Relaxed structures from a DFT study of the intrinsic stacking fault on (111) in a random zinc-blende ZnSe0.5Te0.5 alloy

They can include metastable forms and reference structures, such as a clean host or a free molecule. Learned potentials proposed many of the starting structures, and made any amorphous part.

The alloy (36 Se, 36 Te and 72 Zn atoms), relaxed in r2SCAN:
144
Lattice="12.5003 -7.217 0 0 14.4341 0 0 -2.4057 20.4413" pbc="T T T"
Zn 4.325 4.9 0.343
Zn 4.014 -2.351 0.354
Zn 10.521 1.227 0.443
Zn 6.163 1.273 0.367
Zn 8.385 4.636 0.388
Zn 6.1 8.336 0.352
Zn 2.083 8.401 0.39
Zn 0.012 11.883 0.352
Zn 10.419 -6.029 0.547
Zn 2.204 1.185 0.482
Zn 0.02 4.988 0.479
Zn 8.251 -2.404 0.559
Se 12.471 -2.352 2.939
Se 10.446 1.157 2.925
Se 2.016 8.39 2.885
Se 10.463 -5.964 3.015
Te 4.147 -2.387 2.981
Se 8.375 -2.407 3.011
Se 2.076 1.243 2.966
Te 6.257 1.187 3.015
Te 4.155 4.831 2.97
Te 8.37 4.77 3.029
Te 6.246 8.421 2.962
Te -0.001 12.032 2.976
Zn 10.424 -1.192 3.697
Zn 12.476 2.296 3.741
Zn 0.033 2.478 3.669
Zn 1.977 6.071 3.734
Zn 8.433 -4.755 3.764
Zn 4.022 9.548 3.776
Zn 6.365 -1.29 3.908
Zn 2.073 -1.066 3.87
Zn 8.469 2.311 3.93
Zn 4.064 2.374 3.902
Zn 10.419 6.137 3.909
Zn 6.254 6.012 3.99
Se 2.093 -1.152 6.326
Te 10.362 -1.141 6.328
Te 0.076 2.375 6.307
Te 8.335 -4.85 6.391
Se 6.257 -1.154 6.39
Se 4.18 2.39 6.369
Se 8.292 2.394 6.411
Te 12.433 2.448 6.361
Te 2.141 5.998 6.376
Se 6.283 5.976 6.446
Se 10.371 5.975 6.396
Te 4.201 9.628 6.399
Zn 12.472 -7.344 7.107
Zn 4.167 0.011 7.068
Zn 6.23 3.589 7.093
Zn 2.078 10.948 7.138
Zn 10.466 -3.594 7.208
Zn 6.287 -3.456 7.291
Zn 8.227 0.071 7.3
Zn 2.201 3.548 7.328
Zn 10.261 3.639 7.27
Zn 8.342 7.093 7.277
Zn 0.018 7.219 7.28
Zn 4.283 7.165 7.351
Te 12.467 -7.241 9.713
Te 4.199 0.002 9.685
Te 6.233 3.664 9.734
Se 6.315 -3.607 9.77
Te 10.41 -3.572 9.818
Se 8.337 -0.002 9.79
Se 10.318 3.595 9.773
Se 2.119 3.67 9.823
Se 4.214 7.19 9.832
Se 8.275 7.174 9.754
Te 2.105 10.783 9.757
Te -0.001 7.205 9.883
Zn 10.27 -6.072 10.53
Zn 6.258 8.429 10.528
Zn 4.286 -2.463 10.57
Zn 6.348 1.197 10.565
Zn 2.095 1.317 10.564
Zn 12.388 4.708 10.56
Zn 8.26 -2.339 10.7
Zn 10.314 1.249 10.664
Zn 4.109 4.865 10.74
Zn 8.37 4.861 10.669
Zn 2.209 8.344 10.715
Zn 0.09 4.741 10.791
Te 10.372 -5.977 13.151
Te 4.218 -2.448 13.19
Se 8.386 -2.375 13.207
Se 10.44 1.156 13.156
Te 2.094 1.312 13.185
Te 6.326 1.258 13.182
Te 12.453 4.706 13.171
Se 8.293 4.758 13.161
Se 4.125 4.858 13.247
Se 2.062 8.315 13.214
Te 6.209 8.412 13.169
Se 0.016 4.859 13.283
Zn 12.494 -7.237 13.988
Zn 4.196 0.019 14.048
Zn 8.459 -0.035 13.996
Zn 10.269 3.485 13.979
Zn 8.318 7.074 13.974
Zn 2.105 10.643 14.015
Zn 6.401 -3.556 14.135
Zn 10.442 -3.496 14.079
Zn 12.487 0.007 14.051
Zn 6.2 3.737 14.081
Zn 4.061 7.177 14.111
Zn 2.072 3.766 14.156
Te 12.495 -7.141 16.596
Se 6.275 -3.617 16.611
Se 10.455 -3.549 16.583
Te 8.377 -0.032 16.62
Te 10.385 3.523 16.602
Se 2.073 3.729 16.639
Se 6.166 3.666 16.594
Se 0.034 7.15 16.589
Se 4.103 7.176 16.6
Te 8.272 7.224 16.58
Te 2.14 10.73 16.645
Te 4.203 0.042 16.662
Zn 6.095 8.46 17.341
Zn 10.369 -5.87 17.434
Zn 8.352 -2.541 17.411
Zn 2.091 1.389 17.435
Zn 8.218 4.749 17.434
Zn 0.005 12.043 17.448
Zn 4.278 -2.44 17.541
Zn 12.491 -2.386 17.473
Zn 10.563 1.07 17.548
Zn 6.305 1.352 17.504
Zn 4.147 4.847 17.455
Zn 2.06 8.245 17.509
Se 4.1 4.813 19.941
Se 4.178 -2.398 20.019
Te 8.339 -2.383 20.027
Se 10.47 1.123 20.018
Se 6.288 1.222 19.983
Te 2.129 1.272 20.049
Te 8.306 4.732 20.038
Se 0.027 4.876 19.986
Se 2.058 8.336 19.991
Te 6.15 8.423 19.969
Te 10.412 -5.961 20.07
Te 0.043 11.989 20.058

The alloy (36 Se, 36 Te and 72 Zn atoms), relaxed in r2SCAN:
144
Lattice="12.5003 -7.217 0 0 14.4341 0 2.0834 1.2028 20.4414" pbc="T T T"
Zn 12.508 4.668 0.33
Zn 6.098 8.328 0.342
Zn 4.017 12.096 0.345
Zn 10.517 1.222 0.436
Zn 6.17 1.26 0.38
Zn 8.385 4.647 0.372
Zn 4.315 4.905 0.356
Zn 2.082 8.4 0.383
Zn 12.524 -2.24 0.492
Zn 2.216 1.184 0.495
Zn 8.263 -2.398 0.571
Zn 10.41 8.405 0.552
Se 12.473 -2.358 2.949
Se 10.445 1.152 2.92
Se 2.015 8.389 2.879
Se 8.379 -2.408 3.021
Se 2.078 1.24 2.976
Te 6.261 1.179 3.024
Te 4.149 4.829 2.981
Te 8.367 4.773 3.017
Te 12.496 4.815 2.959
Te 6.243 8.413 2.954
Se 10.456 8.467 3.018
Te 4.147 12.051 2.974
Zn 12.529 -4.745 3.675
Zn 10.429 -1.194 3.707
Zn 12.474 2.298 3.729
Zn 1.975 6.074 3.744
Zn 4.022 9.55 3.762
Zn 8.426 9.676 3.763
Zn 6.365 -1.297 3.915
Zn 8.474 2.314 3.923
Zn 4.068 2.369 3.908
Zn 10.417 6.131 3.904
Zn 2.069 13.362 3.869
Zn 6.252 6.008 3.992
Te 12.571 -4.845 6.312
Te 10.371 -1.144 6.338
Se 2.092 13.285 6.325
Se 6.262 -1.159 6.396
Se 4.189 2.386 6.374
Se 8.3 2.398 6.406
Te 12.434 2.46 6.35
Te 2.141 6.005 6.385
Se 6.28 5.975 6.448
Se 10.368 5.972 6.392
Te 4.201 9.637 6.387
Te 8.326 9.587 6.389
Zn 4.171 0.004 7.068
Zn 6.24 3.588 7.099
Zn 12.466 7.086 7.107
Zn 2.08 10.951 7.134
Zn 10.456 -3.602 7.219
Zn 12.521 0.023 7.283
Zn 8.234 0.075 7.29
Zn 2.205 3.544 7.314
Zn 10.264 3.639 7.282
Zn 8.34 7.095 7.265
Zn 4.284 7.181 7.347
Zn 6.28 10.975 7.307
Te 4.205 -0.02 9.685
Te 6.252 3.656 9.74
Se 8.272 7.175 9.741
Te 12.457 7.174 9.713
Te 10.388 -3.592 9.83
Se 8.344 0 9.778
Se 10.323 3.592 9.79
Se 2.125 3.657 9.8
Se 4.217 7.216 9.829
Te 2.106 10.781 9.754
Se 6.302 10.82 9.79
Te 12.498 0.018 9.885
Zn 2.093 1.293 10.535
Zn 6.351 1.178 10.56
Zn 12.399 4.693 10.581
Zn 10.264 8.333 10.555
Zn 6.274 8.421 10.554
Zn 4.271 11.956 10.608
Zn 12.588 -2.464 10.71
Zn 8.238 -2.322 10.696
Zn 10.299 1.248 10.702
Zn 4.117 4.884 10.683
Zn 8.387 4.883 10.672
Zn 2.212 8.358 10.742
Te 2.089 1.276 13.15
Se 8.345 -2.343 13.196
Se 12.508 -2.324 13.181
Te 6.321 1.242 13.177
Se 10.402 1.161 13.204
Te 12.474 4.682 13.198
Se 8.323 4.814 13.163
Se 4.138 4.9 13.17
Se 2.071 8.347 13.249
Te 6.245 8.398 13.209
Te 10.361 8.408 13.18
Te 4.196 11.963 13.236
Zn 10.434 -3.486 13.904
Zn 6.22 3.758 13.94
Zn 12.487 0.024 14.022
Zn 10.264 3.514 13.997
Zn 2.074 3.773 13.958
Zn 12.505 7.171 14.017
Zn 4.192 0.012 14.06
Zn 8.425 -0.03 14.104
Zn 4.071 7.199 14.12
Zn 8.313 7.083 14.164
Zn 2.095 10.649 14.168
Zn 6.395 10.864 14.154
Te 10.367 -3.561 16.531
Se 12.523 0.051 16.546
Se 8.34 -0.019 16.589
Te 10.407 3.571 16.623
Te 2.075 3.721 16.572
Te 6.273 3.675 16.585
Te 12.512 7.144 16.632
Se 8.263 7.22 16.646
Se 4.144 7.305 16.614
Se 6.24 10.785 16.632
Te 4.221 -0.071 16.677
Se 2.13 10.716 16.663
Zn 8.21 -2.352 17.38
Zn 12.449 -2.246 17.442
Zn 10.421 1.055 17.388
Zn 4.178 4.99 17.445
Zn 6.228 8.429 17.433
Zn 10.319 8.38 17.386
Zn 6.365 1.2 17.515
Zn 2.103 1.264 17.47
Zn 12.627 4.664 17.526
Zn 2.067 8.387 17.488
Zn 4.172 11.854 17.503
Zn 8.356 4.925 17.562
Se 6.178 8.416 19.929
Te 8.246 -2.399 19.994
Se 6.269 1.224 20.002
Te 10.423 1.219 20.012
Se 12.545 4.727 20.004
Se 8.359 4.821 20.02
Te 10.391 8.352 20.005
Se 2.109 8.468 19.996
Se 4.149 11.949 19.987
Te 12.498 -2.353 20.074
Te 2.131 1.18 20.073
Te 4.215 4.873 20.054

The alloy (36 Se, 36 Te and 72 Zn atoms), relaxed in r2SCAN:
144
Lattice="12.5003 -7.217 0 0 14.4341 0 -2.0834 1.2028 20.4404" pbc="T T T"
Zn 6.097 8.326 0.343
Zn 0.013 11.891 0.334
Zn 4.014 12.086 0.343
Zn 10.519 1.218 0.439
Zn 6.171 1.266 0.375
Zn 8.38 4.646 0.39
Zn 4.312 4.897 0.352
Zn 2.085 8.402 0.389
Zn 8.254 -2.392 0.549
Zn 2.202 1.191 0.489
Zn 0.032 4.982 0.5
Zn 10.409 8.394 0.558
Se 10.447 1.151 2.922
Se 2.019 8.389 2.884
Se 10.458 -5.97 3.022
Te 4.15 -2.385 2.972
Se 8.377 -2.406 3.006
Se 2.078 1.241 2.97
Te 6.263 1.181 3.019
Te 4.148 4.829 2.977
Te 8.369 4.773 3.03
Se -0.026 4.859 2.955
Te 6.243 8.412 2.956
Te 0 12.034 2.963
Zn 10.425 -1.195 3.703
Zn 0.031 2.469 3.675
Zn 1.975 6.073 3.747
Zn -0.023 9.515 3.729
Zn 8.426 -4.755 3.76
Zn 4.023 9.551 3.769
Zn 6.367 -1.295 3.91
Zn 2.075 -1.071 3.867
Zn 8.474 2.312 3.925
Zn 4.068 2.37 3.904
Zn 10.421 6.131 3.911
Zn 6.25 6.007 3.995
Se 2.095 -1.152 6.324
Te 10.361 -1.141 6.335
Te 0.071 2.365 6.31
Te -0.067 9.672 6.35
Se 6.26 -1.154 6.392
Se 4.185 2.39 6.37
Se 8.296 2.403 6.407
Te 2.128 6.001 6.387
Se 10.371 5.972 6.397
Te 4.193 9.638 6.393
Te 8.321 9.587 6.388
Se 6.275 5.973 6.451
Zn 4.17 0.01 7.063
Zn 6.235 3.586 7.107
Zn 2.072 10.951 7.146
Zn -0.028 14.297 7.111
Zn 10.458 -3.602 7.203
Zn 6.275 -3.453 7.305
Zn 8.228 0.084 7.293
Zn 2.2 3.541 7.319
Zn 10.266 3.637 7.275
Zn 8.34 7.092 7.265
Zn 0.01 7.237 7.291
Zn 4.274 7.176 7.336
Te 4.205 -0.006 9.68
Se 8.281 7.163 9.74
Te -0.029 14.383 9.719
Se 6.295 -3.604 9.784
Te 10.403 -3.586 9.81
Se 8.344 0.022 9.782
Te 6.25 3.645 9.751
Se 10.331 3.586 9.783
Se 2.122 3.652 9.808
Se 4.203 7.207 9.812
Te 2.091 10.785 9.769
Te -0.011 7.234 9.896
Zn 10.279 8.34 10.525
Zn 6.265 8.412 10.508
Zn 4.256 -2.456 10.599
Zn 8.254 -2.31 10.649
Zn 6.343 1.17 10.6
Zn 2.098 1.292 10.556
Zn -0.119 11.91 10.616
Zn 10.301 1.263 10.723
Zn 0.094 4.754 10.732
Zn 4.114 4.881 10.681
Zn 8.397 4.856 10.669
Zn 2.208 8.355 10.742
Se 8.387 -2.313 13.137
Te 6.232 8.382 13.144
Te 10.389 8.43 13.145
Te 6.306 1.22 13.224
Se 10.408 1.185 13.235
Te 2.094 1.278 13.177
Se 8.347 4.75 13.16
Se 0.032 4.897 13.207
Se 4.141 4.891 13.169
Se 2.068 8.345 13.249
Te -0.066 11.908 13.241
Te 4.171 11.999 13.224
Zn 10.44 -3.476 13.899
Zn 6.22 3.758 13.946
Zn 6.426 -3.555 13.971
Zn 2.094 3.767 14.004
Zn 8.333 7.057 14.003
Zn -0.021 7.251 14.043
Zn 0.005 14.405 14.05
Zn 8.447 -0.031 14.118
Zn 4.069 7.185 14.112
Zn 2.078 10.653 14.141
Zn 4.167 0.022 14.17
Zn 10.275 3.496 14.153
Te 10.414 -3.507 16.53
Te 6.231 -3.575 16.578
Se 4.158 -0.009 16.637
Se 8.383 0.029 16.607
Te 6.264 3.616 16.587
Te 2.121 3.675 16.628
Te 8.339 7.126 16.619
Se 4.086 7.243 16.612
Se -0.017 7.318 16.565
Se 2.04 10.755 16.623
Se 10.422 3.505 16.653
Te 0.057 14.352 16.671
Zn 4.029 12.06 17.349
Zn 10.433 -5.961 17.443
Zn 6.262 1.086 17.358
Zn 0.004 5.003 17.414
Zn 2.05 8.418 17.443
Zn 6.152 8.361 17.391
Zn 8.315 -2.272 17.484
Zn 2.183 1.198 17.549
Zn 10.421 1.178 17.49
Zn 4.208 4.953 17.548
Zn -0.021 11.842 17.491
Zn 8.454 4.674 17.57
Se 2.01 8.411 19.933
Se 2.094 1.223 20.023
Te 6.257 1.231 19.992
Se 10.45 1.254 19.998
Se 8.377 4.73 20.032
Se 4.197 4.827 20.011
Te 0.042 4.878 20.033
Te 6.222 8.342 20.01
Se -0.024 11.945 19.98
Te 4.071 12.027 19.974
Te 8.339 -2.358 20.103
Te -2.042 1.18 20.054

The alloy (36 Se, 36 Te and 72 Zn atoms), relaxed in r2SCAN:
144
Lattice="12.5003 -7.217 0 0 14.4341 0 2.0834 1.2028 20.4407" pbc="T T T"
Zn 12.503 4.655 0.312
Zn 6.109 8.339 0.336
Zn 6.147 1.24 0.368
Zn 8.35 4.626 0.362
Zn 4.284 4.892 0.371
Zn 2.093 8.411 0.394
Zn 4.046 12.087 0.363
Zn 12.527 -2.229 0.48
Zn 2.192 1.18 0.497
Zn 10.518 1.226 0.464
Zn 8.301 -2.379 0.58
Zn 10.423 8.421 0.562
Se 12.477 -2.358 2.938
Se 10.451 1.157 2.941
Te 12.495 4.809 2.947
Se 2.019 8.395 2.891
Se 8.396 -2.403 3.026
Se 2.074 1.237 2.976
Te 6.258 1.171 3.015
Te 4.14 4.821 2.989
Te 8.357 4.766 3.009
Te 6.245 8.417 2.955
Se 10.465 8.473 3.022
Te 4.16 12.044 2.987
Zn 12.535 -4.739 3.681
Zn 10.442 -1.191 3.714
Zn 12.482 2.303 3.746
Zn 1.971 6.076 3.743
Zn 4.026 9.546 3.782
Zn 8.431 9.678 3.765
Zn 6.376 -1.299 3.919
Zn 8.466 2.311 3.923
Zn 4.067 2.359 3.91
Zn 10.414 6.127 3.886
Zn 2.07 13.353 3.86
Zn 6.248 6.007 3.986
Te 12.571 -4.846 6.316
Te 10.375 -1.141 6.342
Se 2.09 13.276 6.319
Se 6.266 -1.158 6.397
Se 4.183 2.379 6.376
Se 8.292 2.398 6.405
Te 12.437 2.46 6.367
Te 2.133 6 6.382
Se 6.274 5.97 6.444
Se 10.362 5.971 6.376
Te 4.2 9.633 6.406
Te 8.33 9.587 6.393
Zn 4.168 -0.004 7.065
Zn 6.231 3.585 7.104
Zn 12.463 7.079 7.093
Zn 10.46 -3.597 7.225
Zn 2.081 10.951 7.16
Zn 12.523 0.02 7.296
Zn 8.237 0.076 7.291
Zn 2.203 3.543 7.321
Zn 10.258 3.642 7.269
Zn 8.336 7.091 7.26
Zn 4.277 7.168 7.344
Zn 6.285 10.977 7.307
Te 4.204 -0.025 9.682
Te 6.242 3.646 9.747
Se 8.267 7.173 9.737
Te 12.453 7.173 9.699
Te 10.402 -3.574 9.835
Se 8.361 0.01 9.778
Se 10.315 3.602 9.777
Se 2.126 3.657 9.81
Se 4.204 7.195 9.822
Te 2.107 10.791 9.785
Se 6.316 10.825 9.787
Te 12.509 0.013 9.897
Zn 2.087 1.289 10.517
Zn 10.263 8.349 10.522
Zn 6.251 8.416 10.516
Zn 6.355 1.163 10.553
Zn 12.38 4.7 10.581
Zn 4.291 11.958 10.617
Zn 12.601 -2.465 10.743
Zn 8.253 -2.309 10.693
Zn 10.324 1.27 10.686
Zn 4.116 4.868 10.709
Zn 8.371 4.875 10.668
Zn 2.219 8.358 10.745
Te 2.081 1.262 13.121
Te 10.361 8.425 13.132
Se 8.362 -2.312 13.188
Se 12.53 -2.316 13.214
Te 6.32 1.204 13.161
Se 10.437 1.195 13.178
Te 12.428 4.712 13.192
Se 8.287 4.796 13.155
Se 4.14 4.885 13.2
Se 2.081 8.349 13.246
Te 6.204 8.392 13.151
Te 4.227 11.971 13.241
Zn 12.466 -4.663 13.941
Zn 4.205 2.541 13.948
Zn 10.435 -1.166 13.979
Zn 8.461 2.464 13.971
Zn 10.27 5.953 14.032
Zn 8.286 9.775 13.957
Zn 2.062 13.226 14.015
Zn 12.519 2.237 14.075
Zn 6.253 5.919 14.067
Zn 2.092 6.024 14.085
Zn 6.356 -1.225 14.182
Zn 4.049 9.516 14.177
Se 10.454 -1.156 16.485
Te 12.492 -4.716 16.556
Se 12.568 2.304 16.584
Te 4.204 2.45 16.57
Te 8.362 2.392 16.603
Te 10.375 5.948 16.645
Se 6.202 6.034 16.579
Se 2.085 6.1 16.582
Te 8.251 9.679 16.578
Te 2.109 13.145 16.643
Se 6.272 -1.228 16.659
Se 4.126 9.569 16.664
Zn 8.407 -2.251 17.376
Zn 12.508 -2.233 17.391
Zn 10.546 1.144 17.374
Zn 2.079 1.216 17.446
Zn 4.129 4.942 17.39
Zn 10.398 8.446 17.431
Zn 6.255 1.1 17.517
Zn 12.49 4.609 17.515
Zn 8.167 4.848 17.547
Zn 2.092 8.418 17.496
Zn 6.132 8.364 17.458
Zn 4.291 11.919 17.501
Te 8.298 -2.378 19.996
Te 12.513 -2.344 20.041
Se 6.233 1.201 20.006
Te 10.436 1.238 20.008
Se 12.517 4.716 20.001
Se 8.308 4.8 20.013
Te 4.197 4.864 20.018
Te 10.409 8.349 20.042
Se 6.177 8.407 19.955
Se 2.116 8.492 20.009
Se 4.179 11.963 19.991
Te 2.12 1.166 20.059

The alloy (36 Se, 36 Te and 72 Zn atoms), relaxed in r2SCAN:
144
Lattice="12.5003 -7.217 0 0 14.4341 0 -2.0834 1.2028 20.4401" pbc="T T T"
Zn 4.307 4.901 0.342
Zn -0.02 11.886 0.332
Zn 4.043 12.066 0.326
Zn 10.511 1.234 0.429
Zn 6.153 1.272 0.372
Zn 8.33 4.658 0.404
Zn 6.128 8.314 0.356
Zn 2.102 8.405 0.414
Zn 2.187 1.199 0.509
Zn 0.049 4.985 0.5
Zn 10.41 8.405 0.543
Zn 8.294 -2.404 0.57
Se 10.451 1.16 2.919
Se 2.026 8.393 2.904
Se 10.456 -5.966 3.01
Te 4.164 -2.394 2.962
Se 8.394 -2.408 3.019
Se 2.071 1.242 2.983
Te 6.257 1.184 3.018
Te 4.146 4.824 2.97
Te 8.35 4.778 3.035
Se -0.02 4.858 2.952
Te 6.253 8.408 2.966
Te -0.009 12.029 2.962
Zn 10.438 -1.186 3.703
Zn 0.025 2.472 3.68
Zn 1.98 6.072 3.746
Zn -0.021 9.516 3.743
Zn 8.433 -4.757 3.77
Zn 4.035 9.549 3.78
Zn 6.374 -1.295 3.904
Zn 2.079 -1.083 3.853
Zn 8.472 2.312 3.921
Zn 4.065 2.37 3.911
Zn 10.414 6.134 3.898
Zn 6.238 6.006 4.007
Se 2.098 -1.159 6.314
Te 10.373 -1.141 6.335
Te 0.072 2.367 6.315
Se 6.268 -1.157 6.387
Se 4.184 2.384 6.376
Se 8.296 2.4 6.404
Te 2.139 5.999 6.383
Se 10.367 5.971 6.385
Te 4.204 9.635 6.405
Te 8.334 9.588 6.396
Te -0.063 9.672 6.364
Se 6.273 5.972 6.459
Zn 4.174 -0.001 7.06
Zn 6.234 3.584 7.106
Zn -0.029 14.292 7.095
Zn 10.466 -3.595 7.222
Zn 2.081 10.95 7.156
Zn 6.287 -3.454 7.306
Zn 8.236 0.079 7.288
Zn 2.201 3.544 7.322
Zn 10.262 3.64 7.272
Zn 8.339 7.092 7.264
Zn 0.022 7.231 7.291
Zn 4.276 7.172 7.352
Te 4.206 -0.019 9.678
Te 6.241 3.649 9.748
Se 8.269 7.173 9.739
Te -0.044 14.385 9.701
Se 6.313 -3.606 9.787
Te 10.406 -3.576 9.832
Se 8.352 0.017 9.776
Se 10.314 3.6 9.78
Se 2.117 3.662 9.813
Se 4.198 7.197 9.829
Te 2.1 10.788 9.781
Te 0.002 7.222 9.893
Zn 2.088 1.293 10.51
Zn 10.268 8.347 10.52
Zn 6.252 8.415 10.515
Zn 4.283 -2.472 10.607
Zn 6.349 1.173 10.567
Zn -0.123 11.913 10.591
Zn 8.259 -2.306 10.673
Zn 10.322 1.265 10.682
Zn 4.111 4.866 10.704
Zn 8.372 4.875 10.67
Zn 2.206 8.355 10.746
Zn 0.094 4.752 10.767
Te 2.082 1.27 13.113
Te 6.215 8.383 13.147
Te 10.373 8.423 13.131
Se 8.386 -2.307 13.165
Te 6.318 1.225 13.177
Se 10.442 1.189 13.176
Se 8.293 4.795 13.157
Se 0.025 4.901 13.243
Se 4.136 4.878 13.196
Se 2.061 8.34 13.245
Te -0.078 11.926 13.204
Te 4.213 11.981 13.227
Zn 8.3 -4.649 13.931
Zn 10.434 -1.153 14.02
Zn -0.026 2.548 13.961
Zn 4.186 2.546 13.981
Zn 8.484 2.464 13.975
Zn 10.267 5.958 14.047
Zn 2.046 13.245 14.013
Zn 6.374 -1.232 14.121
Zn 6.246 5.898 14.061
Zn 2.103 6.015 14.098
Zn 0.003 9.452 14.099
Zn 4.041 9.51 14.124
Te 8.264 -4.736 16.547
Se 10.446 -1.129 16.542
Se 6.305 -1.25 16.583
Te 4.172 2.443 16.611
Te 8.394 2.389 16.606
Te 0.003 2.487 16.578
Se 6.192 5.994 16.571
Se 2.11 6.079 16.593
Se 0.037 9.52 16.616
Se 4.117 9.557 16.595
Te 2.088 13.174 16.64
Te 10.362 5.961 16.663
Zn 6.144 8.352 17.333
Zn 10.383 -5.969 17.446
Zn 8.401 -2.261 17.422
Zn 6.27 1.069 17.397
Zn 0.009 4.982 17.37
Zn 4.304 11.925 17.35
Zn 10.537 1.159 17.52
Zn 4.143 4.926 17.483
Zn 2.084 8.414 17.45
Zn -0.015 11.837 17.525
Zn 2.063 1.211 17.579
Zn 8.164 4.836 17.561
Se 2.026 8.423 19.946
Se 2.066 1.218 20.047
Te 6.248 1.225 20.026
Se 4.172 4.824 19.97
Se 8.311 4.757 20.031
Te 0.046 4.876 20.005
Te 6.235 8.337 19.971
Se -2.032 8.483 20.025
Se -0.028 11.948 20.01
Te 4.135 12.008 19.98
Te 8.37 -2.349 20.062
Te -2.044 15.607 20.06

The alloy (36 Se, 36 Te and 72 Zn atoms), relaxed in r2SCAN:
144
Lattice="12.5003 -7.217 0 0 14.4341 0 0 -2.4057 20.4399" pbc="T T T"
Zn 4.035 -2.35 0.339
Zn 8.366 4.627 0.348
Zn 4.316 4.89 0.322
Zn 6.156 1.243 0.401
Zn 6.096 8.338 0.4
Zn 2.091 8.45 0.406
Zn 0.001 11.884 0.35
Zn 8.267 -2.386 0.528
Zn 2.199 1.14 0.489
Zn 10.529 1.267 0.475
Zn 0.031 4.999 0.471
Zn 10.413 -6.061 0.562
Se 12.478 -2.352 2.934
Se 10.452 1.168 2.947
Se 2.023 8.405 2.899
Se 10.466 -5.978 3.022
Te 4.159 -2.39 2.97
Se 8.383 -2.4 2.992
Se 2.072 1.222 2.97
Te 6.254 1.174 3.036
Te 4.153 4.824 2.958
Te 8.363 4.767 3
Te 12.497 4.808 2.973
Te 6.249 8.418 2.997
Zn 10.431 -1.192 3.695
Zn 0.035 2.474 3.666
Zn 1.983 6.076 3.728
Zn 8.444 -4.746 3.76
Zn 12.484 2.301 3.762
Zn 4.026 9.557 3.794
Zn 6.374 -1.303 3.917
Zn 2.078 -1.086 3.871
Zn 8.466 2.319 3.928
Zn 4.057 2.368 3.901
Zn 10.412 6.122 3.904
Zn 6.252 5.996 3.992
Se 2.096 -1.158 6.327
Te 10.372 -1.137 6.328
Te 0.072 2.373 6.305
Te 8.339 -4.841 6.389
Se 6.266 -1.156 6.396
Se 4.18 2.387 6.37
Se 8.292 2.403 6.409
Te 12.439 2.459 6.379
Te 2.14 6.002 6.37
Se 6.277 5.97 6.448
Se 10.365 5.971 6.389
Te 4.203 9.64 6.415
Zn 12.469 -7.351 7.094
Zn 4.171 0.005 7.066
Zn 6.229 3.585 7.106
Zn 10.467 -3.588 7.218
Zn 2.082 10.952 7.171
Zn 6.294 -3.454 7.306
Zn 8.237 0.078 7.288
Zn 2.2 3.548 7.316
Zn 10.259 3.641 7.277
Zn 8.337 7.096 7.262
Zn 0.025 7.229 7.289
Zn 4.278 7.17 7.344
Te 12.459 -7.265 9.701
Te 4.2 -0.019 9.684
Te 6.236 3.644 9.749
Se 8.269 7.173 9.739
Se 6.326 -3.609 9.785
Te 10.406 -3.568 9.829
Se 8.355 0.013 9.777
Se 10.313 3.596 9.781
Se 2.116 3.66 9.807
Se 4.203 7.192 9.823
Te 2.109 10.784 9.793
Te 0.009 7.221 9.893
Zn 10.269 -6.08 10.505
Zn 2.084 1.298 10.527
Zn 6.252 8.416 10.515
Zn 4.298 -2.476 10.6
Zn 6.35 1.164 10.563
Zn 12.38 4.693 10.581
Zn 8.261 -2.304 10.694
Zn 10.325 1.259 10.682
Zn 4.106 4.864 10.704
Zn 8.368 4.87 10.666
Zn 0.097 4.751 10.762
Zn 2.216 8.348 10.752
Te 10.377 -5.989 13.113
Te 2.078 1.285 13.134
Se 8.285 4.788 13.15
Te 6.206 8.395 13.149
Te 4.236 -2.457 13.218
Se 8.377 -2.299 13.192
Te 6.315 1.209 13.173
Se 10.442 1.177 13.175
Te 12.429 4.705 13.189
Se 0.028 4.903 13.24
Se 4.123 4.879 13.195
Se 2.074 8.335 13.255
Zn 8.299 -4.65 13.932
Zn 12.464 -4.651 13.991
Zn 2.071 -1.197 13.971
Zn 10.445 -1.166 14.032
Zn 8.477 2.447 13.965
Zn 4.207 2.549 13.983
Zn 6.232 5.906 14.037
Zn 10.268 5.976 13.986
Zn 2.089 6.011 14.12
Zn 0.007 9.441 14.081
Zn 6.362 -1.227 14.179
Zn 4.037 9.526 14.154
Te 8.265 -4.748 16.546
Se 6.157 6.014 16.539
Te 12.479 -4.705 16.615
Te 2.118 -1.278 16.59
Se 10.469 -1.162 16.557
Te 8.386 2.365 16.595
Te 4.206 2.452 16.612
Te 10.367 5.984 16.591
Se 2.081 6.069 16.627
Se 0.042 9.499 16.588
Se 4.103 9.588 16.634
Se 6.281 -1.244 16.655
Zn 6.131 8.365 17.327
Zn 8.405 -2.271 17.404
Zn 12.483 4.627 17.389
Zn 8.162 4.856 17.42
Zn 10.373 -5.988 17.482
Zn 4.278 -2.495 17.488
Zn 6.274 1.079 17.504
Zn 10.54 1.135 17.484
Zn 2.07 1.194 17.455
Zn 4.124 4.935 17.488
Zn 0.013 4.978 17.519
Zn 2.086 8.403 17.472
Se 4.183 -2.409 19.986
Te 8.363 -2.335 20.03
Se 10.461 1.138 19.976
Se 6.266 1.165 19.985
Te 8.284 4.742 20.032
Se 4.092 4.835 19.973
Se 0.037 4.919 20.026
Se 2.065 8.381 19.969
Te 6.174 8.403 19.964
Te 0.033 11.967 20.02
Te 10.427 -5.988 20.106
Te 2.125 1.228 20.067
